Relaxed structures from a DFT study of gaseous PH(iPr); name: hydrido(isopropyl)phosphorus

They can include metastable forms and fragments. An ion may have rearranged or come apart. Learned potentials proposed many of the starting structures.

The neutral form of PH(iPr) (3 C, 8 H and 1 P atoms, doublet), relaxed in ωB97X-D3(BJ):
12
pbc="F F F"
P -1.817 -0.383 0.929
H -1.805 1.041 0.953
C -0.21 0.092 -1.312
C -0.179 -0.543 0.081
C 0.948 0.044 0.934
H -1.004 -0.33 -1.933
H 0.744 -0.066 -1.825
H -0.377 1.171 -1.237
H -0.01 -1.62 -0.029
H 1.917 -0.115 0.449
H 0.986 -0.412 1.926
H 0.809 1.122 1.063

The cation of PH(iPr) (3 C, 8 H and 1 P atoms, charge +1, singlet), relaxed in ωB97X-D3(BJ):
12
pbc="F F F"
P 1.407 0.927 0.217
H 1.464 1.795 -0.9
C 0.437 -0.508 -0.953
C -0.319 0.404 0
C -0.983 -0.257 1.194
H 1.651 -0.361 -0.83
H 0.311 -0.303 -2.012
H 0.434 -1.558 -0.664
H -0.933 1.126 -0.53
H -1.844 -0.84 0.862
H -1.332 0.498 1.899
H -0.294 -0.924 1.718

The anion of PH(iPr) (3 C, 8 H and 1 P atoms, charge -1, singlet), relaxed in ωB97X-D3(BJ):
12
pbc="F F F"
P -1.08 1.531 1.03
H -2.125 0.994 0.207
C 0.53 0.501 -1.108
C 0.238 0.345 0.388
C -0.054 -1.127 0.699
H 1.339 -0.168 -1.448
H 0.802 1.533 -1.341
H -0.37 0.263 -1.688
H 1.149 0.627 0.936
H 0.755 -1.795 0.358
H -0.204 -1.27 1.771
H -0.979 -1.434 0.198

The neutral form of P(iPr) (3 C, 7 H and 1 P atoms, triplet), relaxed in ωB97X-D3(BJ):
11
pbc="F F F"
P 1.752 -0.972 -0.988
C -0.982 -0.635 -0.561
C 0.355 0.11 -0.46
C 0.587 0.651 0.956
H -1.808 0.026 -0.281
H -0.996 -1.496 0.114
H -1.165 -0.999 -1.574
H 0.337 0.955 -1.159
H 0.624 -0.167 1.681
H -0.229 1.321 1.246
H 1.525 1.206 1.026

The cation of P(iPr) (3 C, 7 H and 1 P atoms, charge +1, doublet), relaxed in ωB97X-D3(BJ):
11
pbc="F F F"
P 1.017 -0.963 -1.289
C -0.922 -0.583 -0.587
C 0.26 0.377 -0.379
C 0.689 0.627 1.062
H -1.687 -0.222 -1.271
H -1.281 -1.03 0.338
H -0.603 -1.583 -1.16
H 0.152 1.283 -0.975
H 0.821 -0.309 1.608
H -0.073 1.223 1.568
H 1.628 1.18 1.085

The anion of P(iPr) (3 C, 7 H and 1 P atoms, charge -1, doublet), relaxed in ωB97X-D3(BJ):
11
pbc="F F F"
P 0.95 0.37 2.072
C -1.15 -0.478 0.321
C 0.366 -0.258 0.395
C 0.815 0.618 -0.781
H -1.476 -1.165 1.105
H -1.674 0.471 0.483
H -1.466 -0.875 -0.659
H 0.85 -1.24 0.283
H 0.393 1.624 -0.68
H 0.491 0.209 -1.753
H 1.902 0.723 -0.785
